Relaxed surfaces of Rb7Cu6O13 (Cmcm)

Miller indices refer to the conventional cell with roughly a = 5.4 Å, b = 42.7 Å, c = 9.1 Å. A slab's termination, or an adsorbate's site, needn't be the most stable one. Unless it was free, the lattice is the bulk crystal's, which may come from another functional.

A (010) slab (12 Cu, 26 O and 14 Rb atoms, net moment 2 μB), relaxed in r2SCAN+U:
52
Lattice="5.4286 0 0 0 9.2773 0 0 0 36.5765" pbc="T T F"
O 0 2.319 8.104
Rb 2.714 2.319 8.639
Rb 0 4.649 9.938
Rb 0 9.267 9.938
O 1.335 6.958 11
O 4.094 6.958 11
O 1.341 2.319 11.068
O 4.088 2.319 11.068
Cu 0 6.958 12.249
Cu 2.714 6.958 12.191
Cu 0 2.319 12.311
Cu 2.714 2.319 12.268
O 1.381 6.958 13.443
O 4.048 6.958 13.443
O 1.375 2.319 13.506
O 4.053 2.319 13.506
Rb 2.714 4.667 14.613
Rb 2.714 9.249 14.613
Rb 0 6.958 15.906
Rb 0 2.319 15.958
O 1.337 4.651 17.068
O 4.092 4.651 17.068
O 1.337 9.265 17.068
O 4.092 9.265 17.068
Cu 2.714 0.003 18.264
Cu 0 4.642 18.313
Cu 2.714 4.636 18.264
Cu 0 9.274 18.313
O 1.378 0.013 19.508
O 4.051 0.013 19.508
O 1.378 4.626 19.508
O 4.051 4.626 19.508
Rb 2.714 6.958 20.619
Rb 2.714 2.319 20.671
Rb 0 0.028 21.964
Rb 0 4.61 21.964
O 1.333 2.319 23.134
O 4.095 2.319 23.134
O 1.339 6.958 23.07
O 4.09 6.958 23.07
Cu 2.714 2.319 24.328
Cu 0 6.958 24.309
Cu 2.714 6.958 24.266
Cu 0 2.319 24.386
O 1.373 6.958 25.509
O 4.055 6.958 25.509
O 1.38 2.319 25.577
O 4.049 2.319 25.577
Rb 2.714 0.011 26.638
Rb 2.714 4.628 26.638
Rb 0 6.958 27.937
O 2.714 6.958 28.472

A (010) slab (12 Cu, 26 O and 14 Rb atoms, net moment 2 μB), relaxed in r2SCAN+U with the first 28 atoms held:
52
Lattice="5.4286 0 0 0 9.2773 0 0 0 35.186" pbc="T T F"
Rb 2.714 0.011 12.619
Rb 2.714 4.628 12.619
Rb 0 2.319 13.911
Rb 0 6.958 13.963
O 1.337 0.022 15.073
O 4.092 0.022 15.073
O 1.337 4.616 15.073
O 4.092 4.616 15.073
Cu 0 0.003 16.317
Cu 0 4.636 16.317
Cu 2.714 4.641 16.268
Cu 2.714 9.275 16.268
O 1.378 4.661 17.513
O 4.051 4.661 17.513
O 1.378 9.255 17.513
O 4.051 9.255 17.513
Rb 2.714 2.319 18.623
Rb 2.714 6.958 18.675
Rb 0 4.649 19.967
Rb 0 9.267 19.967
O 1.335 2.319 21.053
O 4.094 2.319 21.053
O 1.341 6.958 21.157
O 4.088 6.958 21.157
Cu 2.714 2.319 22.248
Cu 0 2.319 22.3
Cu 0 6.958 22.396
Cu 2.714 6.958 22.357
Rb 0 4.648 8.061
Rb 0 9.268 8.061
O 1.331 2.319 9.021
O 4.098 2.319 9.021
O 1.331 6.958 9.058
O 4.097 6.958 9.058
Cu 2.714 2.319 10.209
Cu 2.714 6.958 10.247
Cu 0 2.319 10.274
Cu 0 6.958 10.311
O 1.383 2.319 11.461
O 4.045 2.319 11.461
O 1.383 6.958 11.499
O 4.046 6.958 11.499
O 1.373 2.319 23.495
O 4.056 2.319 23.495
O 1.368 6.958 23.597
O 4.061 6.958 23.597
Rb 2.714 0.007 24.72
Rb 2.714 4.632 24.72
Rb 0 2.319 25.963
Rb 0 6.958 26.068
O 2.714 2.319 26.455
O 2.714 6.958 26.498

A (021) slab (24 Cu, 52 O and 28 Rb atoms, net moment 4 μB), relaxed in r2SCAN+U with the first 51 atoms held:
104
Lattice="5.4286 0 0 -2.7143 22.6574 0 0 0 32.2271" pbc="T T F"
Rb 2.714 8.987 12.201
Rb 2.714 2.508 12.555
O -1.343 13.246 12.82
O 1.343 13.246 12.82
Rb 0 18.73 12.774
O 1.337 6.753 13.217
O 4.092 6.753 13.217
Cu 0 12.113 13.329
Cu 2.714 12.148 13.313
O 1.341 0.243 13.572
O 4.088 0.243 13.572
Cu 0 5.609 13.709
Cu 2.714 5.652 13.683
O 1.373 11.018 13.82
O 4.055 11.018 13.82
Cu 0 21.806 14.063
Cu 2.714 21.771 14.079
O 1.378 4.509 14.175
O 4.051 4.509 14.175
Rb 0 15.189 14.618
O -1.343 20.672 14.572
O 1.343 20.672 14.572
Rb 0 8.754 14.837
Rb 0 2.275 15.19
Rb 2.714 18.463 15.563
O 0 17.906 15.813
Rb 2.714 10.877 16.414
Rb 2.714 4.455 16.766
O -1.342 15.048 17.096
O 1.342 15.048 17.096
Rb 0 20.724 17.218
O 1.337 8.634 17.408
O 4.092 8.634 17.408
Cu 0 13.912 17.606
Cu 2.714 13.96 17.584
O 1.335 2.237 17.761
O 4.094 2.237 17.761
Cu 0 7.507 17.935
Cu 2.714 7.553 17.921
O -1.379 12.823 18.095
O 1.379 12.823 18.095
Cu 0 1.1 18.272
Cu 2.714 1.148 18.25
O 1.378 6.426 18.448
O 4.051 6.426 18.448
Rb 0 16.993 18.638
O 1.372 0.012 18.76
O 4.057 0.012 18.76
Rb 0 10.605 19.09
Rb 0 4.183 19.442
O 0 19.811 20.043
Rb 2.714 6.914 7.924
Rb 2.714 0.573 8.243
O 1.344 4.796 8.994
O 4.084 4.796 8.994
Rb 0 16.958 9.019
O 1.351 11.238 9.052
O 4.078 11.238 9.052
Cu 0 10.026 9.232
Cu 2.714 10.061 9.216
O -1.372 21.164 9.342
O 1.372 21.164 9.342
Cu 0 3.634 9.393
Cu 2.714 3.675 9.408
O 1.378 8.837 9.463
O 4.051 8.837 9.463
O 1.376 2.504 9.829
O 4.052 2.504 9.829
Cu 2.714 20.008 9.756
Cu 0 20.053 9.772
Rb 0 13.133 10.248
O -1.349 18.886 10.206
O 1.349 18.886 10.206
Rb 0 6.734 10.603
Rb 0 0.406 10.993
O 0 16.054 11.6
Rb 2.714 15.373 11.839
Rb 2.714 19.472 20.239
Rb 2.714 12.84 20.654
Rb 2.714 6.466 21.031
Rb 2.714 0.027 21.275
O -1.354 17.146 21.318
O 1.354 17.146 21.318
Cu 0 15.982 21.745
Cu 2.714 16.011 21.758
O 1.34 10.75 21.886
O 4.089 10.75 21.886
O 1.343 4.329 22.217
O 4.085 4.329 22.217
O -1.365 14.859 22.17
O 1.365 14.859 22.17
Cu 0 9.57 22.267
Cu 2.714 9.603 22.273
Cu 0 3.14 22.557
Cu 2.714 3.166 22.564
O 1.37 8.426 22.624
O 4.059 8.426 22.624
O 1.364 1.98 22.875
O 4.064 1.98 22.875
Rb 0 19.008 22.856
Rb 0 12.796 23.306
Rb 0 6.348 23.691
O 0 21.389 23.838
Rb 0 0.094 24.271

A (011) slab (36 Cu, 78 O and 42 Rb atoms, net moment 6 μB), relaxed in r2SCAN+U:
156
Lattice="5.4286 0 0 0 42.37 0 0 0 30.1237" pbc="T T F"
Rb 2.714 5.231 8.44
Rb 0 19.71 8.726
Rb 0 26.235 8.654
O 1.349 3.037 9.14
O 4.08 3.037 9.14
Rb 2.714 37.975 9.147
Cu 0 1.852 9.44
Cu 2.714 1.869 9.444
O 1.372 24.079 9.419
O 4.056 24.079 9.419
Rb 0 32.464 9.531
Rb 2.714 11.583 9.602
Cu 0 22.895 9.602
Cu 2.714 22.861 9.589
O 1.368 0.695 9.801
O 4.061 0.695 9.801
O 1.351 21.677 9.813
O 4.077 21.677 9.813
Rb 0 40.881 10.064
Cu 0 8.129 10.216
Cu 2.714 8.159 10.226
O 1.343 9.358 10.189
O 4.085 9.358 10.189
O 1.372 30.298 10.249
O 4.056 30.298 10.249
O 1.373 6.924 10.294
O 4.055 6.924 10.294
Cu 0 29.109 10.396
Cu 2.714 29.074 10.381
O 1.34 27.882 10.558
O 4.089 27.882 10.558
Rb 2.714 17.78 10.937
O 1.371 36.551 10.941
O 4.057 36.551 10.941
O 2.714 39.947 10.918
Rb 0 4.626 11.117
Cu 2.714 35.334 11.176
Cu 0 35.381 11.167
O 0 18.778 11.261
Rb 2.714 25.589 11.412
O 1.334 34.157 11.398
O 4.095 34.157 11.398
O 1.37 13.153 11.532
O 4.059 13.153 11.532
Cu 0 14.362 11.507
Cu 2.714 14.387 11.515
O 1.346 15.589 11.514
O 4.083 15.589 11.514
Rb 2.714 31.856 12.229
Rb 2.714 0.17 12.317
Rb 0 10.797 12.262
Rb 0 21.215 12.445
Rb 2.714 6.474 13.044
Rb 2.714 38.256 13.04
Rb 0 27.46 13.25
Rb 0 17.073 13.621
O 1.336 4.163 13.693
O 4.093 4.163 13.693
Cu 0 2.94 13.929
Cu 2.714 2.99 13.922
O 1.369 25.145 14.02
O 4.06 25.145 14.02
Rb 0 33.774 14.083
O 1.367 1.774 14.169
O 4.061 1.774 14.169
Rb 2.714 12.598 14.255
Cu 2.714 23.939 14.288
Cu 0 23.967 14.282
O 1.355 22.762 14.554
O 4.074 22.762 14.554
O 1.335 10.267 14.849
O 4.094 10.267 14.849
O 1.378 31.448 14.817
O 4.051 31.448 14.817
O 2.714 40.702 14.917
Rb 0 40.218 15.024
Cu 0 9.044 15.065
Cu 2.714 9.094 15.059
Rb 2.714 20.29 15.099
Cu 2.714 30.231 15.072
Cu 0 30.277 15.052
O 0 19.806 15.207
O 1.379 7.87 15.275
O 4.049 7.87 15.275
O 1.337 29.06 15.307
O 4.092 29.06 15.307
O 1.359 37.746 15.57
O 4.069 37.746 15.57
Cu 2.714 36.541 15.842
Cu 0 36.569 15.835
Rb 0 5.54 15.869
O 1.347 16.364 15.954
O 4.082 16.364 15.954
Rb 2.714 26.734 16.041
O 1.345 35.363 16.103
O 4.083 35.363 16.103
Cu 0 15.148 16.202
Cu 2.714 15.198 16.195
O 1.379 13.975 16.43
O 4.05 13.975 16.43
Rb 2.714 1.065 16.503
Rb 2.714 33.048 16.874
Rb 0 11.664 17.08
Rb 0 22.252 17.084
Rb 2.714 39.293 17.679
Rb 0 17.968 17.807
Rb 2.714 7.341 17.861
Rb 0 28.652 17.894
O 1.369 2.549 18.61
O 4.06 2.549 18.61
Cu 0 3.751 18.609
Cu 2.714 3.776 18.617
O 1.344 4.985 18.592
O 4.084 4.985 18.592
O 1.381 26.351 18.726
O 4.048 26.351 18.726
Rb 0 34.919 18.712
Cu 0 25.174 18.948
O 2.714 41.73 18.863
Rb 2.714 13.512 19.007
Cu 2.714 25.127 18.956
Rb 0 0.358 19.187
O 0 20.561 19.205
O 1.343 23.957 19.183
O 4.086 23.957 19.183
O 1.374 32.626 19.566
O 4.054 32.626 19.566
Cu 0 31.434 19.743
Cu 2.714 31.398 19.727
O 1.341 11.214 19.83
O 4.088 11.214 19.83
O 1.371 8.78 19.935
O 4.058 8.78 19.935
Cu 0 9.979 19.898
Cu 2.714 10.009 19.907
O 1.342 30.21 19.875
O 4.087 30.21 19.875
Rb 2.714 19.627 20.06
O 1.346 17.443 20.322
O 4.082 17.443 20.322
O 1.363 38.83 20.31
O 4.066 38.83 20.31
Rb 0 6.555 20.522
Cu 0 37.647 20.535
Cu 2.714 37.613 20.522
Rb 2.714 28.044 20.592
Cu 0 16.269 20.68
Cu 2.714 16.286 20.683
O 1.342 36.429 20.705
O 4.086 36.429 20.705
O 1.366 15.101 20.984
O 4.063 15.101 20.984
Rb 0 22.533 20.977
Rb 2.714 40.798 21.398
Rb 2.714 34.273 21.47
Rb 0 12.907 21.684

A (001) slab (24 Cu, 52 O and 28 Rb atoms, net moment 4 μB), relaxed in r2SCAN+U with the first 62 atoms held:
104
Lattice="5.4286 0 0 -2.7143 20.6709 0 0 0 34.3605" pbc="T T F"
Rb 0 18.678 12.495
Rb 0 6.662 12.6
O 1.378 9.116 12.589
O 4.051 9.116 12.589
Cu 0 10.311 12.614
Cu 2.714 10.36 12.608
O -1.337 11.555 12.633
O 1.337 11.555 12.633
Rb 2.714 14.009 12.622
Rb 2.714 1.993 12.727
O 2.714 0.003 14.93
O 1.372 3.136 14.93
O 4.057 3.136 14.93
Cu 0 4.328 14.93
Cu 2.714 4.381 14.93
O 1.335 5.575 14.93
O 4.094 5.575 14.93
Rb 2.714 8.006 14.93
Rb 0 12.718 14.93
O -1.373 15.199 14.93
O 1.373 15.199 14.93
Cu 0 16.399 14.93
Cu 2.714 16.438 14.93
O -1.343 17.642 14.93
O 1.343 17.642 14.93
Rb 2.714 20.063 14.93
Rb 2.714 1.993 17.133
Cu 0 10.311 17.247
O -1.337 11.555 17.227
O 1.337 11.555 17.227
Rb 2.714 14.009 17.239
Rb 0 6.662 17.26
O 1.378 9.116 17.272
O 4.051 9.116 17.272
Cu 2.714 10.36 17.252
Rb 0 18.678 17.366
Rb 0 0.608 19.569
O 1.372 3.029 19.569
O 4.057 3.029 19.569
Cu 0 4.233 19.569
Cu 2.714 4.272 19.569
O 1.341 5.472 19.569
O 4.088 5.472 19.569
Rb 2.714 7.953 19.569
Rb 0 12.665 19.569
O -1.379 15.096 19.569
O 1.379 15.096 19.569
Cu 0 16.29 19.569
Cu 2.714 16.343 19.569
O -1.342 17.535 19.569
O 1.342 17.535 19.569
O 0 20.668 19.569
Rb 0 18.678 21.772
Rb 0 6.662 21.878
O 1.378 9.116 21.866
O 4.051 9.116 21.866
Cu 0 10.311 21.891
Cu 2.714 10.36 21.885
O -1.337 11.555 21.911
O 1.337 11.555 21.911
Rb 2.714 14.009 21.899
Rb 2.714 1.993 22.005
Rb 0 6.781 7.797
Rb 2.714 13.723 7.794
O 1.368 9.062 7.883
O 4.061 9.062 7.883
Cu 0 10.268 7.86
Cu 2.714 10.288 7.859
O -1.345 11.497 7.912
O 1.345 11.497 7.912
Rb 0 19.008 8.532
Rb 0 0.983 10.118
O 1.342 5.612 10.053
O 4.086 5.612 10.053
O -1.382 14.99 10.082
O 1.382 14.99 10.082
Cu 0 16.18 10.134
Cu 2.714 16.23 10.125
Rb 2.714 8.05 10.206
Rb 0 12.516 10.213
O -1.342 17.425 10.165
O 1.342 17.425 10.165
Cu 0 4.396 10.264
Cu 2.714 4.42 10.255
O 1.368 3.215 10.486
O 4.06 3.215 10.486
O 2.714 0.008 10.596
O 2.714 0.009 23.913
O -1.349 17.466 24.042
O 1.349 17.466 24.042
Cu 0 16.247 24.136
Cu 2.714 16.262 24.149
O 1.34 5.71 24.189
O 4.088 5.71 24.189
Rb 2.714 7.972 24.195
Rb 0 12.809 24.234
O -1.367 15.036 24.186
O 1.367 15.036 24.186
O 1.366 3.28 24.338
O 4.063 3.28 24.338
Cu 0 4.481 24.292
Cu 2.714 4.514 24.262
Rb 2.714 19.674 24.481
Rb 2.714 1.725 25.974
